Relaxed surfaces of Ti4CN3 (Pm-3m)

Miller indices refer to the conventional cell with roughly a = 4.3 Å. A slab's termination, or an adsorbate's site, needn't be the most stable one. Unless it was free, the lattice is the bulk crystal's, which may come from another functional.

A (100) slab (2 C, 6 N and 8 Ti atoms), relaxed in r2SCAN with the first 8 atoms held:
16
Lattice="4.254 0 0 0 4.254 0 0 0 21.081" pbc="T T F"
C 2.127 2.127 5.991
N 0 0 6.153
Ti 2.127 0 6.212
Ti 0 2.127 6.212
Ti 0 0 8.227
N 2.127 0 8.227
N 0 2.127 8.227
Ti 2.127 2.127 8.227
Ti 2.127 0 10.301
Ti 0 2.127 10.301
N 0 0 10.373
C 2.127 2.127 10.384
Ti 0 0 12.331
Ti 2.127 2.127 12.368
N 2.127 0 12.505
N 0 2.127 12.505

A (100) slab (2 C, 6 N and 8 Ti atoms), relaxed in r2SCAN with the first 8 atoms held:
16
Lattice="4.254 0 0 0 4.254 0 0 0 21.081" pbc="T T F"
N 2.127 0 6.065
N 0 2.127 6.065
Ti 0 0 6.24
Ti 2.127 2.127 6.21
N 0 0 8.227
Ti 2.127 0 8.227
Ti 0 2.127 8.227
C 2.127 2.127 8.227
Ti 0 0 10.283
Ti 2.127 2.127 10.315
N 2.127 0 10.389
N 0 2.127 10.389
N 0 0 12.418
Ti 2.127 0 12.368
Ti 0 2.127 12.368
C 2.127 2.127 12.583

A (100) slab with O added as an adsorbate (4 C, 12 N, 1 O and 16 Ti atoms), relaxed in r2SCAN with the first 16 atoms held:
33
Lattice="4.254 4.254 0 -4.254 4.254 0 0 0 21.081" pbc="T T F"
C -2.127 2.127 5.991
C 2.127 2.127 5.991
N 0 0 6.153
Ti 0 2.127 6.212
Ti -2.127 4.254 6.212
N 0 4.254 6.153
Ti 2.127 4.254 6.212
Ti 0 6.381 6.212
Ti 0 0 8.227
Ti -2.127 2.127 8.227
N 0 2.127 8.227
Ti 2.127 2.127 8.227
N -2.127 4.254 8.227
Ti 0 4.254 8.227
N 2.127 4.254 8.227
N 0 6.381 8.227
N 0 0 10.339
Ti 0 2.086 10.325
Ti -2.168 4.254 10.325
Ti 2.168 4.254 10.325
Ti 0 6.422 10.325
C -2.127 2.127 10.385
C 2.127 2.127 10.385
N 0 4.254 10.389
Ti -0.001 4.253 12.343
Ti 2.127 2.127 12.383
Ti 2.126 6.38 12.383
N -0.001 2.163 12.466
N -2.091 4.253 12.466
N 2.09 4.253 12.467
N -0.001 6.344 12.467
Ti 0 0 12.941
O 0.002 0.002 14.565

A (100) slab with O added as an adsorbate (4 C, 12 N, 1 O and 16 Ti atoms), relaxed in r2SCAN with the first 16 atoms held:
33
Lattice="4.254 4.254 0 -4.254 4.254 0 0 0 21.081" pbc="T T F"
N 0 2.127 6.065
N -2.127 4.254 6.065
N 2.127 4.254 6.065
N 0 6.381 6.065
Ti 0 0 6.24
Ti -2.127 2.127 6.21
Ti 2.127 2.127 6.21
Ti 0 4.254 6.24
N 0 0 8.227
C -2.127 2.127 8.227
Ti 0 2.127 8.227
C 2.127 2.127 8.227
Ti -2.127 4.254 8.227
N 0 4.254 8.227
Ti 2.127 4.254 8.227
Ti 0 6.381 8.227
Ti -0.009 0.009 10.288
Ti -2.106 2.106 10.317
Ti 2.113 2.141 10.307
Ti 0.011 4.243 10.285
N 0.001 2.134 10.398
N -2.123 4.251 10.371
N 2.12 4.253 10.398
N 0.003 6.377 10.371
N -4.223 4.223 12.334
Ti -2.15 4.297 12.335
Ti -0.043 6.404 12.335
Ti 0.012 2.135 12.433
Ti 2.119 4.242 12.433
N -0.006 4.26 12.452
C 2.106 2.148 12.576
C -2.192 2.192 12.724
O -1.506 1.506 13.706

A (100) slab (4 C, 12 N and 16 Ti atoms), relaxed in r2SCAN with the first 16 atoms held:
32
Lattice="4.254 4.254 0 -4.254 4.254 0 0 0 21.081" pbc="T T F"
C -2.127 2.127 5.991
C 2.127 2.127 5.991
N 0 0 6.153
Ti 0 2.127 6.212
Ti -2.127 4.254 6.212
N 0 4.254 6.153
Ti 2.127 4.254 6.212
Ti 0 6.381 6.212
Ti 0 0 8.227
Ti -2.127 2.127 8.227
N 0 2.127 8.227
Ti 2.127 2.127 8.227
N -2.127 4.254 8.227
Ti 0 4.254 8.227
N 2.127 4.254 8.227
N 0 6.381 8.227
Ti 0 2.128 10.297
Ti -2.126 4.254 10.297
Ti 2.126 4.254 10.297
Ti 0 6.38 10.297
N 0 0 10.374
C -2.127 2.127 10.381
C 2.127 2.127 10.381
N 0 4.254 10.373
Ti 0 0 12.327
Ti -0.001 4.253 12.327
Ti 2.127 2.127 12.366
Ti 2.126 6.38 12.366
N -0.001 2.127 12.505
N -2.127 4.253 12.505
N 2.127 4.253 12.505
N -0.001 6.381 12.505

A (100) slab (4 C, 12 N and 16 Ti atoms), relaxed in HSE06+D4 with the first 16 atoms held:
32
Lattice="4.254 4.254 0 -4.254 4.254 0 0 0 21.081" pbc="T T F"
C -2.127 2.127 5.991
C 2.127 2.127 5.991
N 0 0 6.153
Ti 0 2.127 6.212
Ti -2.127 4.254 6.212
N 0 4.254 6.153
Ti 2.127 4.254 6.212
Ti 0 6.381 6.212
Ti 0 0 8.227
Ti -2.127 2.127 8.227
N 0 2.127 8.227
Ti 2.127 2.127 8.227
N -2.127 4.254 8.227
Ti 0 4.254 8.227
N 2.127 4.254 8.227
N 0 6.381 8.227
N 0 0 10.327
C -2.127 2.127 10.348
Ti 0 2.127 10.262
C 2.127 2.127 10.348
Ti -2.127 4.254 10.262
N 0 4.254 10.327
Ti 2.127 4.254 10.262
Ti 0 6.381 10.262
Ti 0 0 12.263
Ti -2.127 2.127 12.301
Ti 2.127 2.127 12.301
Ti 0 4.254 12.263
N 0 2.127 12.442
N -2.127 4.254 12.442
N 2.127 4.254 12.442
N 0 6.381 12.442

A (100) slab with O added as an adsorbate (4 C, 12 N, 1 O and 16 Ti atoms), relaxed in HSE06+D4 with the first 16 atoms held:
33
Lattice="4.254 4.254 0 -4.254 4.254 0 0 0 21.081" pbc="T T F"
C -2.127 2.127 5.991
C 2.127 2.127 5.991
N 0 0 6.153
Ti 0 2.127 6.212
Ti -2.127 4.254 6.212
N 0 4.254 6.153
Ti 2.127 4.254 6.212
Ti 0 6.381 6.212
Ti 0 0 8.227
Ti -2.127 2.127 8.227
N 0 2.127 8.227
Ti 2.127 2.127 8.227
N -2.127 4.254 8.227
Ti 0 4.254 8.227
N 2.127 4.254 8.227
N 0 6.381 8.227
N 0 0 10.317
Ti 0 2.08 10.291
Ti -2.174 4.254 10.291
Ti 2.175 4.254 10.291
Ti 0 6.429 10.291
C -2.127 2.127 10.354
C 2.127 2.127 10.354
N 0 4.254 10.36
Ti 2.126 2.126 12.318
Ti 0 4.254 12.281
Ti 2.126 6.38 12.318
N -0.001 2.17 12.402
N -2.084 4.253 12.402
N 2.084 4.253 12.402
N -0.001 6.338 12.402
Ti 4.252 4.252 12.858
O 4.252 4.252 14.467
